Relaxed structures from a DFT study of an adlayer of NH2 on Sc/Si-terminated ScSi(010) (axes c < a < b)

They can include metastable forms and reference structures, such as a clean host or a free molecule. Learned potentials proposed many of the starting structures, and made any amorphous part.

A slab (H28N14Sc32Si32), relaxed in rev-vdW-DF2 with the first 32 atoms held:
106
Lattice="10.8048 0 0 -0.896 10.7675 0 0 0 25" pbc="T T F"
Sc 0.619 0.673 6
Sc 6.022 0.673 6
Sc 3.096 3.365 6
Sc 8.499 3.365 6
Sc 0.171 6.057 6
Sc 5.574 6.057 6
Sc 2.648 8.749 6
Sc 8.051 8.749 6
Si 3.321 0.673 6.562
Si 8.723 0.673 6.562
Si 0.395 3.365 6.562
Si 5.798 3.365 6.562
Si 2.873 6.057 6.562
Si 8.275 6.057 6.562
Si -0.053 8.749 6.562
Si 5.35 8.749 6.562
Si 4.559 2.019 8.182
Si 9.961 2.019 8.182
Si 1.634 4.711 8.182
Si 7.036 4.711 8.182
Si 4.111 7.403 8.182
Si 9.514 7.403 8.182
Si 1.186 10.095 8.182
Si 6.588 10.095 8.182
Sc 1.858 2.019 8.744
Sc 7.26 2.019 8.744
Sc 4.335 4.711 8.744
Sc 9.738 4.711 8.744
Sc 1.41 7.403 8.744
Sc 6.812 7.403 8.744
Sc 3.887 10.095 8.744
Sc 9.289 10.095 8.744
Sc 7.018 4.693 10.924
Sc 9.521 7.42 10.937
Sc 4.546 1.996 10.979
Sc 9.951 2.029 10.964
Sc 1.633 4.718 10.997
Sc 4.102 7.4 11.03
Sc 6.609 10.074 10.966
Sc 1.22 10.093 11.073
Si 7.271 2.054 11.4
Si 9.682 4.719 11.443
Si 3.93 10.081 11.435
Si 1.845 2.026 11.501
Si 4.353 4.692 11.455
Si 1.4 7.388 11.468
Si 6.83 7.365 11.477
Si 9.306 10.089 11.496
Si 6.152 0.671 12.868
Si 0.11 6.019 12.934
Si 0.474 0.798 13.003
Si 8.492 3.34 12.978
Si 3.099 3.421 12.982
Si 5.631 5.978 13.006
Si 8.038 8.711 12.989
Si 2.686 8.729 13.177
Sc 8.338 5.985 13.97
Sc -0.046 9.074 14.035
Sc 3.115 0.767 14.154
Sc 5.691 3.02 14.257
H 4.331 10.273 14.266
H 1.183 6.982 14.416
N 3.802 9.415 14.522
N 1.977 7.638 14.573
Sc 8.668 0.662 14.664
Sc 0.308 3.574 14.676
Sc 3.358 5.753 14.687
Sc 5.797 8.266 14.711
N 1.996 2.304 15.385
N 4.629 1.465 15.541
H 2.768 2.951 15.55
H 1.961 7.965 15.542
H 3.418 9.571 15.459
N 9.21 9.699 15.47
N 7.309 2.322 15.551
N 9.509 4.936 15.559
H 8.498 8.985 15.613
N 1.16 10.172 15.573
H 7.987 3.075 15.673
N 4.78 4.394 15.731
N 7.32 6.976 15.698
H 5.437 0.891 15.782
N 10.042 1.949 15.851
N 1.654 5.012 15.882
N 6.443 10.038 15.903
H 5.566 4.946 16.09
H 9.991 5.694 16.061
N 4.389 7.196 16.075
H 0.523 10.762 16.112
H -0.023 1.356 16.233
H 1.795 1.895 16.308
H 8.906 4.523 16.284
H 1.143 5.808 16.282
H 6.908 6.272 16.324
H 8.073 7.376 16.273
H 1.698 9.688 16.302
H 5.621 10.462 16.348
H 4.26 1.812 16.433
H 9.549 9.959 16.406
H 6.995 2.058 16.495
H 4.428 3.889 16.554
H 3.78 7.868 16.552
H 9.55 2.321 16.672
H 1.951 4.467 16.7
H 7.009 9.721 16.7
H 4.844 6.683 16.836

A slab (H30N15Sc32Si32), relaxed in rev-vdW-DF2 with the first 32 atoms held:
109
Lattice="10.8048 0 0 -0.896 10.7675 0 0 0 25" pbc="T T F"
Sc 0.619 0.673 6
Sc 6.022 0.673 6
Sc 3.096 3.365 6
Sc 8.499 3.365 6
Sc 0.171 6.057 6
Sc 5.574 6.057 6
Sc 2.648 8.749 6
Sc 8.051 8.749 6
Si 3.321 0.673 6.562
Si 8.723 0.673 6.562
Si 0.395 3.365 6.562
Si 5.798 3.365 6.562
Si 2.873 6.057 6.562
Si 8.275 6.057 6.562
Si -0.053 8.749 6.562
Si 5.35 8.749 6.562
Si 4.559 2.019 8.182
Si 9.961 2.019 8.182
Si 1.634 4.711 8.182
Si 7.036 4.711 8.182
Si 4.111 7.403 8.182
Si 9.514 7.403 8.182
Si 1.186 10.095 8.182
Si 6.588 10.095 8.182
Sc 1.858 2.019 8.744
Sc 7.26 2.019 8.744
Sc 4.335 4.711 8.744
Sc 9.738 4.711 8.744
Sc 1.41 7.403 8.744
Sc 6.812 7.403 8.744
Sc 3.887 10.095 8.744
Sc 9.289 10.095 8.744
Sc 7.031 4.726 10.947
Sc 4.543 2.003 10.968
Sc 9.949 2.028 10.975
Sc 1.647 4.695 10.969
Sc 4.111 7.399 11.011
Sc 9.526 7.415 10.975
Sc 6.607 10.085 10.977
Sc 1.207 10.07 11.092
Si 7.277 2.086 11.444
Si 9.694 4.696 11.377
Si 3.926 10.079 11.425
Si 1.848 2.008 11.497
Si 4.367 4.699 11.501
Si 1.421 7.358 11.455
Si 6.821 7.38 11.452
Si 9.293 10.097 11.525
Si 6.108 0.695 12.857
Si 0.129 5.92 12.883
Si 0.471 0.818 13.011
Si 3.079 3.413 12.99
Si 8.51 3.441 13
Si 5.663 6.016 13.04
Si 7.996 8.702 12.998
Si 2.656 8.761 13.162
Sc 3.056 0.744 14.188
Sc 5.644 3.033 14.242
H 1.288 6.956 14.225
Sc -0.122 9.008 14.156
H 4.343 10.258 14.254
Sc 8.62 6.18 14.379
N 2.095 7.555 14.482
N 3.809 9.401 14.498
Sc 8.545 0.73 14.627
Sc 3.405 5.697 14.747
Sc 0.263 3.572 14.783
Sc 5.775 8.249 14.813
N 1.952 2.276 15.434
H 1.92 7.922 15.422
H 3.412 9.554 15.43
N 9.051 9.951 15.38
N 4.592 1.455 15.53
N 7.237 2.334 15.544
N 10.133 7.436 15.536
H 2.749 2.896 15.593
H 7.907 3.096 15.62
H 8.501 9.11 15.564
N 1.172 10.111 15.628
H 5.424 0.902 15.733
H 0.018 6.716 15.745
N 9.993 1.94 15.843
N 4.809 4.372 15.795
N 9.475 4.761 15.867
N 7.231 7.01 15.909
N 6.351 10.073 15.924
N 1.69 4.982 15.952
H -0.078 1.299 16.145
N 4.333 7.188 16.144
H 5.615 4.886 16.164
H 0.55 10.671 16.217
H 1.726 9.592 16.321
H 9.436 10.223 16.294
H 4.25 1.787 16.439
H 1.756 1.856 16.354
H 8.797 4.166 16.351
H 6.79 6.229 16.407
H 9.807 7.781 16.446
H 5.515 10.441 16.394
H 6.937 2.101 16.498
H 1.305 5.794 16.451
H 4.46 3.835 16.598
H 9.875 5.312 16.633
H 7.78 7.474 16.642
H 3.655 7.827 16.571
H 9.546 2.266 16.707
H 2.008 4.372 16.715
H 6.985 9.849 16.7
H 4.783 6.72 16.934

A slab (H30N15Sc32Si32), relaxed in rev-vdW-DF2 with the first 32 atoms held:
109
Lattice="10.8048 0 0 -0.896 10.7675 0 0 0 25" pbc="T T F"
Sc 0.619 0.673 6
Sc 6.022 0.673 6
Sc 3.096 3.365 6
Sc 8.499 3.365 6
Sc 0.171 6.057 6
Sc 5.574 6.057 6
Sc 2.648 8.749 6
Sc 8.051 8.749 6
Si 3.321 0.673 6.562
Si 8.723 0.673 6.562
Si 0.395 3.365 6.562
Si 5.798 3.365 6.562
Si 2.873 6.057 6.562
Si 8.275 6.057 6.562
Si -0.053 8.749 6.562
Si 5.35 8.749 6.562
Si 4.559 2.019 8.182
Si 9.961 2.019 8.182
Si 1.634 4.711 8.182
Si 7.036 4.711 8.182
Si 4.111 7.403 8.182
Si 9.514 7.403 8.182
Si 1.186 10.095 8.182
Si 6.588 10.095 8.182
Sc 1.858 2.019 8.744
Sc 7.26 2.019 8.744
Sc 4.335 4.711 8.744
Sc 9.738 4.711 8.744
Sc 1.41 7.403 8.744
Sc 6.812 7.403 8.744
Sc 3.887 10.095 8.744
Sc 9.289 10.095 8.744
Sc 4.551 2.042 10.973
Sc 9.954 2.003 10.952
Sc 1.651 4.714 10.967
Sc 7.04 4.71 10.953
Sc 9.523 7.401 11.001
Sc 1.172 10.079 11.017
Sc 6.587 10.083 10.965
Sc 4.096 7.423 11.064
Si 7.282 2.049 11.386
Si 9.728 4.667 11.442
Si 6.816 7.401 11.43
Si 3.874 10.129 11.428
Si 1.852 2.029 11.486
Si 4.366 4.733 11.543
Si 1.385 7.39 11.453
Si 9.261 10.077 11.515
Si 6.09 0.73 12.854
Si 0.172 5.945 12.928
Si 0.54 0.731 12.973
Si 3.052 3.413 13.004
Si 8.441 3.363 12.972
Si 5.775 6.031 13.024
Si 8.009 8.673 13.038
Si 2.663 8.749 13.14
Sc 5.349 8.716 13.955
Sc 5.647 3.101 14.308
Sc 0.116 3.268 14.336
H 4.008 10.648 14.296
H 1.224 7.123 14.352
N 1.662 8.047 14.513
N 3.264 9.942 14.468
Sc 2.789 1.04 14.594
Sc 3.394 5.912 14.62
Sc 8.674 6.105 14.586
Sc -0.345 9.127 14.569
Sc 8.372 0.641 14.719
H 3.31 9.635 15.441
H 2.02 8.023 15.47
N 7.216 2.354 15.63
N 4.881 4.644 15.597
N 4.462 7.534 15.6
N 4.475 1.748 15.719
N 9.951 1.792 15.666
N 1.754 2.677 15.677
H 7.899 3.106 15.742
N 9.819 4.595 15.69
N 8.751 9.886 15.712
N 6.026 10.056 15.676
H 2.465 3.403 15.804
H 5.739 5.19 15.845
N 10.07 7.417 15.775
H 8.231 9.012 15.829
H 10.704 1.138 15.87
H 0.13 6.916 16.032
N 0.873 10.404 15.967
H 5.175 1.102 16.085
H 5.221 7.007 16.053
H 5.174 10.422 16.109
H -0.298 5.157 16.205
N 7.336 6.316 16.219
N 2.102 5.764 16.301
H 9.282 4.112 16.418
H 4.023 8.054 16.37
H 6.466 9.526 16.435
H 4.188 2.311 16.525
H 4.475 4.354 16.495
H 6.982 7.241 16.488
H 1.503 9.813 16.52
H 6.862 2.146 16.572
H 9.678 2.2 16.566
H 1.417 2.432 16.616
H 1.63 4.924 16.642
H 9.561 7.572 16.649
H 1.202 0.107 16.68
H 8.993 10.197 16.661
H 7.71 5.918 17.09
H 2.482 6.222 17.138

A slab (H30N15Sc32Si32), relaxed in rev-vdW-DF2 with the first 32 atoms held:
109
Lattice="10.8048 0 0 -0.896 10.7675 0 0 0 25" pbc="T T F"
Sc 0.619 0.673 6
Sc 6.022 0.673 6
Sc 3.096 3.365 6
Sc 8.499 3.365 6
Sc 0.171 6.057 6
Sc 5.574 6.057 6
Sc 2.648 8.749 6
Sc 8.051 8.749 6
Si 3.321 0.673 6.562
Si 8.723 0.673 6.562
Si 0.395 3.365 6.562
Si 5.798 3.365 6.562
Si 2.873 6.057 6.562
Si 8.275 6.057 6.562
Si -0.053 8.749 6.562
Si 5.35 8.749 6.562
Si 4.559 2.019 8.182
Si 9.961 2.019 8.182
Si 1.634 4.711 8.182
Si 7.036 4.711 8.182
Si 4.111 7.403 8.182
Si 9.514 7.403 8.182
Si 1.186 10.095 8.182
Si 6.588 10.095 8.182
Sc 1.858 2.019 8.744
Sc 7.26 2.019 8.744
Sc 4.335 4.711 8.744
Sc 9.738 4.711 8.744
Sc 1.41 7.403 8.744
Sc 6.812 7.403 8.744
Sc 3.887 10.095 8.744
Sc 9.289 10.095 8.744
Sc 7.009 4.725 10.947
Sc 4.526 2.021 10.994
Sc 9.931 2.027 10.963
Sc 1.656 4.687 11.02
Sc 4.105 7.374 11.019
Sc 9.518 7.406 10.955
Sc 6.599 10.092 10.97
Sc 1.204 10.056 11.054
Si 7.263 2.091 11.448
Si 9.687 4.697 11.384
Si 1.415 7.356 11.443
Si 3.919 10.082 11.433
Si 1.841 2.009 11.474
Si 4.357 4.699 11.518
Si 6.82 7.389 11.476
Si 9.277 10.063 11.455
Si 0.451 0.742 12.903
Si 6.123 0.683 12.868
Si 0.086 5.98 12.879
Si 8.485 3.468 13.01
Si 5.664 6.017 13.05
Si 8.012 8.733 12.996
Si 2.697 8.69 13.142
Si 2.944 3.327 13.177
Sc 3.286 0.624 13.9
Sc 5.636 3.066 14.224
Sc -0.107 9.072 14.19
H 1.259 6.981 14.27
H 4.41 10.234 14.273
Sc 8.588 6.273 14.368
N 2.07 7.58 14.513
N 3.809 9.41 14.495
Sc 8.622 0.787 14.642
H 1.315 1.636 14.651
N 1.964 2.451 14.667
Sc 0.113 3.798 14.687
Sc 3.406 5.727 14.723
Sc 5.78 8.267 14.801
H 1.911 7.967 15.447
H 3.44 9.535 15.44
N 9.103 10.029 15.447
N 4.511 1.529 15.472
N 7.246 2.323 15.54
N 1.226 10.28 15.52
H 2.395 2.538 15.59
N 10.148 7.502 15.566
H 7.859 3.126 15.672
H 8.533 9.208 15.654
N 10.098 2.075 15.842
N 4.828 4.411 15.775
H 0.017 6.77 15.79
H 5.264 0.963 15.868
N 1.672 4.937 15.92
N 9.382 4.868 15.895
N 7.225 7.083 15.934
N 6.374 10.113 15.877
H 1.543 0.152 16.073
H 5.611 4.957 16.148
N 4.328 7.21 16.141
H 0.034 1.471 16.211
H 1.793 9.823 16.248
H 4.004 1.872 16.299
H 9.516 10.309 16.346
H 5.534 10.544 16.279
H 8.689 4.272 16.358
H 6.825 6.29 16.448
H 6.904 2.062 16.474
H 1.321 5.692 16.525
H 9.799 7.841 16.469
H 4.49 3.858 16.571
H 2.038 4.259 16.603
H 7.774 7.574 16.649
H 3.651 7.845 16.576
H 9.612 2.415 16.679
H 9.759 5.423 16.67
H 6.946 9.891 16.701
H 4.788 6.745 16.927

A slab (H30N15Sc32Si32), relaxed in rev-vdW-DF2 with the first 32 atoms held:
109
Lattice="10.8048 0 0 -0.896 10.7675 0 0 0 25" pbc="T T F"
Sc 0.619 0.673 6
Sc 6.022 0.673 6
Sc 3.096 3.365 6
Sc 8.499 3.365 6
Sc 0.171 6.057 6
Sc 5.574 6.057 6
Sc 2.648 8.749 6
Sc 8.051 8.749 6
Si 3.321 0.673 6.562
Si 8.723 0.673 6.562
Si 0.395 3.365 6.562
Si 5.798 3.365 6.562
Si 2.873 6.057 6.562
Si 8.275 6.057 6.562
Si -0.053 8.749 6.562
Si 5.35 8.749 6.562
Si 4.559 2.019 8.182
Si 9.961 2.019 8.182
Si 1.634 4.711 8.182
Si 7.036 4.711 8.182
Si 4.111 7.403 8.182
Si 9.514 7.403 8.182
Si 1.186 10.095 8.182
Si 6.588 10.095 8.182
Sc 1.858 2.019 8.744
Sc 7.26 2.019 8.744
Sc 4.335 4.711 8.744
Sc 9.738 4.711 8.744
Sc 1.41 7.403 8.744
Sc 6.812 7.403 8.744
Sc 3.887 10.095 8.744
Sc 9.289 10.095 8.744
Sc 7.024 4.702 10.947
Sc 4.559 2.037 10.983
Sc 9.956 2.019 10.961
Sc 1.638 4.709 10.963
Sc 4.096 7.425 11.024
Sc 9.527 7.401 10.976
Sc 6.599 10.072 10.976
Sc 1.188 10.084 11.068
Si 7.291 2.05 11.409
Si 9.712 4.686 11.436
Si 6.812 7.375 11.442
Si 3.912 10.106 11.436
Si 1.863 2.039 11.533
Si 4.348 4.729 11.455
Si 1.405 7.38 11.452
Si 9.275 10.073 11.511
Si 6.089 0.731 12.87
Si 0.17 5.968 12.909
Si 0.501 0.748 12.973
Si 8.443 3.408 12.987
Si 3.099 3.487 13.013
Si 5.665 6.003 12.999
Si 8.045 8.618 13.016
Si 2.604 8.826 13.158
Sc 5.448 8.71 13.985
Sc 0.189 3.245 14.294
Sc -0.15 8.987 14.299
Sc 2.92 0.911 14.391
Sc 5.675 3.114 14.362
H 1.341 6.989 14.361
H 4.112 10.595 14.392
N 2.051 7.721 14.548
N 3.47 9.789 14.521
Sc 8.484 0.668 14.613
Sc 8.828 6.077 14.708
Sc 3.531 5.903 14.944
N 8.937 9.86 15.424
N 1.863 2.56 15.524
H 1.908 8.077 15.497
H 3.43 9.518 15.502
N 7.29 2.335 15.605
H 8.386 9.01 15.564
N 4.517 1.663 15.668
N 10.013 1.787 15.659
H 7.971 3.085 15.749
H 2.579 3.275 15.666
N 10.04 4.602 15.715
N 4.765 7.491 15.687
N 6.215 10.064 15.654
N 4.973 4.54 15.833
N -0.582 7.454 15.752
N 1.02 10.27 15.758
H -0.022 1.161 15.888
H 5.606 6.998 16.035
H 5.236 1.048 16.054
H 0.096 5.024 16.117
H 5.819 5.108 16.052
H 0.179 6.845 16.075
H 5.399 10.44 16.149
N 7.492 6.25 16.343
H 6.703 9.524 16.377
H 1.684 9.839 16.414
H 9.221 10.155 16.367
H 0.328 10.691 16.385
H 4.12 2.145 16.48
H 6.962 2.063 16.54
H 9.711 2.201 16.546
H 1.556 2.266 16.46
H 9.573 4.144 16.505
N 2.127 5.649 16.512
H 4.412 8.015 16.499
H 9.76 7.784 16.603
H 4.683 4.137 16.731
H 7.364 7.172 16.778
H 2.151 4.825 17.123
H 7.781 5.65 17.127
H 2.055 6.445 17.158

A slab (H32N16Sc32Si32), relaxed in rev-vdW-DF2 with the first 32 atoms held:
112
Lattice="10.8048 0 0 -0.896 10.7675 0 0 0 25" pbc="T T F"
Sc 0.619 0.673 6
Sc 6.022 0.673 6
Sc 3.096 3.365 6
Sc 8.499 3.365 6
Sc 0.171 6.057 6
Sc 5.574 6.057 6
Sc 2.648 8.749 6
Sc 8.051 8.749 6
Si 3.321 0.673 6.562
Si 8.723 0.673 6.562
Si 0.395 3.365 6.562
Si 5.798 3.365 6.562
Si 2.873 6.057 6.562
Si 8.275 6.057 6.562
Si -0.053 8.749 6.562
Si 5.35 8.749 6.562
Si 4.559 2.019 8.182
Si 9.961 2.019 8.182
Si 1.634 4.711 8.182
Si 7.036 4.711 8.182
Si 4.111 7.403 8.182
Si 9.514 7.403 8.182
Si 1.186 10.095 8.182
Si 6.588 10.095 8.182
Sc 1.858 2.019 8.744
Sc 7.26 2.019 8.744
Sc 4.335 4.711 8.744
Sc 9.738 4.711 8.744
Sc 1.41 7.403 8.744
Sc 6.812 7.403 8.744
Sc 3.887 10.095 8.744
Sc 9.289 10.095 8.744
Sc 9.941 2.015 10.993
Sc 1.668 4.684 10.972
Sc 7.05 4.733 10.977
Sc 4.112 7.425 10.991
Sc 9.524 7.388 10.975
Sc 1.167 10.081 10.975
Sc 6.563 10.119 10.969
Sc 4.521 2.059 11.093
Si 9.761 4.717 11.428
Si 1.404 7.383 11.434
Si 6.848 7.455 11.374
Si 9.237 10.044 11.413
Si 1.811 1.999 11.465
Si 7.252 2.053 11.538
Si 4.358 4.765 11.482
Si 3.856 10.106 11.531
Si 0.518 0.571 12.905
Si 5.687 6.195 12.918
Si 6.13 0.575 13.002
Si 8.558 3.469 13.009
Si 0.19 6.037 12.974
Si 2.568 8.682 13.003
Si 8.012 8.737 12.993
Si 3.042 3.41 13.17
Sc 3.525 0.647 14.158
H 1.329 1.942 14.208
Sc 5.832 3.165 14.156
H 4.375 5.237 14.202
N 1.865 2.787 14.494
N 3.578 4.634 14.489
Sc 8.882 0.658 14.67
Sc -0.014 9.075 14.699
Sc 7.931 6.029 14.756
Sc 5.433 8.571 14.758
Sc -0.094 3.894 14.89
Sc 2.309 6.49 14.868
N 7.459 2.198 15.359
H 2.274 2.584 15.412
H 3.811 4.244 15.409
H -0.456 6.623 15.403
N 9.607 7.324 15.427
N 3.751 9.873 15.362
H 7.98 3.063 15.495
H 2.937 9.271 15.479
N 2.044 0.016 15.626
N 4.523 2.046 15.604
N 6.327 4.694 15.633
H 1.258 0.644 15.776
H 5.618 5.408 15.781
N 6.448 10.25 15.78
H 6.586 0.152 15.903
N 9.224 10.031 15.859
N 10.188 2.08 15.952
N 4.063 7.152 15.964
N 6.869 7.449 16.047
H 8.588 9.276 16.105
H 5.135 1.494 16.211
N 9.15 4.798 16.186
N 1.314 5.01 16.206
N 1.284 7.975 16.157
H 7.083 1.956 16.285
H 3.951 2.562 16.286
H 3.928 10.277 16.292
H 0.205 1.679 16.415
H 4.486 6.349 16.441
H 9.449 7.5 16.43
H 7.527 8.079 16.507
H 6.562 4.338 16.566
H 2.005 4.365 16.603
H 1.516 10.571 16.56
H 9.556 2.29 16.732
H 8.639 4.112 16.748
H 3.788 7.764 16.74
H 1.925 8.542 16.718
H 6.765 10.014 16.727
H 9.519 10.458 16.741
H 6.367 7.003 16.818
H 0.657 7.558 16.85
H 9.516 5.456 16.879
H 0.864 5.436 17.02

A slab (H32N16Sc32Si32), relaxed in rev-vdW-DF2 with the first 32 atoms held:
112
Lattice="10.8048 0 0 -0.896 10.7675 0 0 0 25" pbc="T T F"
Sc 0.619 0.673 6
Sc 6.022 0.673 6
Sc 3.096 3.365 6
Sc 8.499 3.365 6
Sc 0.171 6.057 6
Sc 5.574 6.057 6
Sc 2.648 8.749 6
Sc 8.051 8.749 6
Si 3.321 0.673 6.562
Si 8.723 0.673 6.562
Si 0.395 3.365 6.562
Si 5.798 3.365 6.562
Si 2.873 6.057 6.562
Si 8.275 6.057 6.562
Si -0.053 8.749 6.562
Si 5.35 8.749 6.562
Si 4.559 2.019 8.182
Si 9.961 2.019 8.182
Si 1.634 4.711 8.182
Si 7.036 4.711 8.182
Si 4.111 7.403 8.182
Si 9.514 7.403 8.182
Si 1.186 10.095 8.182
Si 6.588 10.095 8.182
Sc 1.858 2.019 8.744
Sc 7.26 2.019 8.744
Sc 4.335 4.711 8.744
Sc 9.738 4.711 8.744
Sc 1.41 7.403 8.744
Sc 6.812 7.403 8.744
Sc 3.887 10.095 8.744
Sc 9.289 10.095 8.744
Sc 4.552 2.023 10.976
Sc 9.946 2.031 11.017
Sc 1.653 4.7 10.966
Sc 4.094 7.415 11.018
Sc 9.505 7.406 10.975
Sc 6.608 10.084 10.965
Sc 7.05 4.709 11.058
Sc 1.2 10.093 11.057
Si 1.847 2.007 11.406
Si 7.283 2.031 11.396
Si 9.747 4.693 11.388
Si 1.432 7.415 11.395
Si 6.8 7.391 11.405
Si 3.897 10.077 11.388
Si 4.343 4.707 11.582
Si 9.297 10.09 11.581
Si 6.04 0.664 12.79
Si 0.188 6.048 12.79
Si 0.629 0.784 13.026
Si 3.019 3.292 12.993
Si 5.583 6.168 13.027
Si 7.972 8.675 12.992
Si 8.454 3.451 13.162
Si 2.604 8.834 13.161
Sc 5.671 3.522 14.236
Sc -0.179 8.904 14.234
H 6.972 1.648 14.26
H 10.117 5.027 14.335
H 1.123 7.031 14.26
H 4.266 10.411 14.335
Sc 8.886 0.45 14.393
Sc 3.036 5.833 14.395
Sc 3.137 0.824 14.478
N 7.702 2.37 14.494
Sc 8.092 6.208 14.478
N 1.852 7.753 14.494
N 9.483 4.224 14.554
N 3.631 9.609 14.553
Sc 0.651 3.058 14.688
Sc 5.606 8.443 14.688
N 4.901 1.761 15.533
H 7.723 2.556 15.494
H 9.214 4.219 15.54
N 4.179 4.439 15.542
N 9.856 7.145 15.532
H 1.872 7.94 15.494
H 3.364 9.601 15.54
N 9.132 9.821 15.538
H 5.71 1.151 15.625
H 3.58 3.622 15.623
H -0.139 6.535 15.626
H 8.531 9.005 15.614
N 6.957 4.683 15.717
N 1.105 10.066 15.716
N 1.436 4.883 15.773
N 6.39 10.269 15.773
N 10.008 1.825 15.873
N 4.159 7.211 15.874
N 2.084 2.067 16.002
N 7.039 7.453 16.002
H 0.648 5.373 16.206
H 5.6 10.756 16.206
H 6.277 5.182 16.289
H 0.424 10.564 16.287
H 7.489 4.151 16.42
H 1.637 9.534 16.419
H 10.508 1.238 16.544
H 4.695 2.072 16.491
H 9.393 2.387 16.475
H 4.474 4.673 16.494
H 4.659 6.625 16.546
H 9.649 7.456 16.491
H 3.543 7.773 16.476
H 9.425 10.052 16.492
H 2.663 2.692 16.569
H 1.99 4.595 16.586
H 7.618 8.078 16.569
H 6.945 9.982 16.586
H 1.655 1.473 16.713
H 6.61 6.859 16.714

A slab (H32N16Sc32Si32), relaxed in rev-vdW-DF2 with the first 32 atoms held:
112
Lattice="10.8048 0 0 -0.896 10.7675 0 0 0 25" pbc="T T F"
Sc 0.619 0.673 6
Sc 6.022 0.673 6
Sc 3.096 3.365 6
Sc 8.499 3.365 6
Sc 0.171 6.057 6
Sc 5.574 6.057 6
Sc 2.648 8.749 6
Sc 8.051 8.749 6
Si 3.321 0.673 6.562
Si 8.723 0.673 6.562
Si 0.395 3.365 6.562
Si 5.798 3.365 6.562
Si 2.873 6.057 6.562
Si 8.275 6.057 6.562
Si -0.053 8.749 6.562
Si 5.35 8.749 6.562
Si 4.559 2.019 8.182
Si 9.961 2.019 8.182
Si 1.634 4.711 8.182
Si 7.036 4.711 8.182
Si 4.111 7.403 8.182
Si 9.514 7.403 8.182
Si 1.186 10.095 8.182
Si 6.588 10.095 8.182
Sc 1.858 2.019 8.744
Sc 7.26 2.019 8.744
Sc 4.335 4.711 8.744
Sc 9.738 4.711 8.744
Sc 1.41 7.403 8.744
Sc 6.812 7.403 8.744
Sc 3.887 10.095 8.744
Sc 9.289 10.095 8.744
Sc 6.981 4.751 10.724
Sc 9.984 1.999 10.885
Sc 9.548 7.404 10.946
Sc 4.565 1.992 10.959
Sc 1.621 4.677 11.024
Sc 4.106 7.402 11.021
Sc 1.263 10.021 11.044
Sc 6.623 10.105 11.008
Si 9.629 4.672 11.433
Si 3.951 10.097 11.449
Si 1.853 2.004 11.527
Si 7.31 2.138 11.496
Si 4.359 4.709 11.51
Si 1.403 7.333 11.478
Si 6.82 7.377 11.481
Si 9.299 10.105 11.569
Si 6.082 0.782 12.927
Si 3.228 3.27 13.015
Si 7.946 3.961 13.01
Si 5.969 5.718 13.016
Si 0.012 5.961 12.963
Si 8.163 8.572 13.005
Si 0.628 0.699 13.113
Si 2.689 8.724 13.186
H 9.549 2.453 13.588
N 10.293 1.849 14.012
Sc 8.5 0.202 14.317
H 1.328 6.88 14.287
H 4.406 10.235 14.312
Sc 3.15 0.696 14.441
Sc -0.088 8.926 14.41
Sc 0.857 3.682 14.488
Sc 3.544 5.707 14.471
N 2.087 7.555 14.496
Sc 5.784 8.152 14.5
N 3.797 9.419 14.509
H 10.111 1.75 15.018
Sc 6.076 2.902 15.027
Sc 8.765 5.734 15.2
H 2.1 7.769 15.492
H 3.598 9.368 15.507
N 9.245 10.193 15.604
N 7.876 1.792 15.713
N 1.803 2.082 15.692
H 8.428 2.651 15.718
N 6.307 9.864 15.728
H 3.657 3.51 15.786
N 4.466 4.13 15.765
N 1.931 5.101 15.793
N 7.393 7.305 15.815
H 7.983 8.138 15.814
N 1.312 9.976 15.84
N 4.516 7.054 15.92
N 4.729 1.368 15.97
H 1.23 5.794 16.049
N 10.175 7.324 15.987
H 5.65 10.611 15.951
H 10.67 0.163 16.082
H 1.058 1.54 16.145
N 10.11 4.192 16.059
N 7.207 4.49 16.248
H 5.11 0.505 16.373
H 0.266 7.05 16.404
H 1.952 9.392 16.39
H 8.857 9.662 16.393
H 2.331 2.433 16.501
H 9.653 3.405 16.529
H 3.882 7.59 16.521
H 6.502 5.158 16.566
H 5.087 6.513 16.573
H 6.77 9.634 16.611
H 0.782 10.465 16.565
H 7.806 1.481 16.688
H 4.588 4.469 16.727
H 2.24 4.684 16.675
H 4.273 1.81 16.777
H -0.139 4.614 16.809
H 7.04 7.214 16.776
H 9.71 7.793 16.775
H 7.587 4.079 17.109
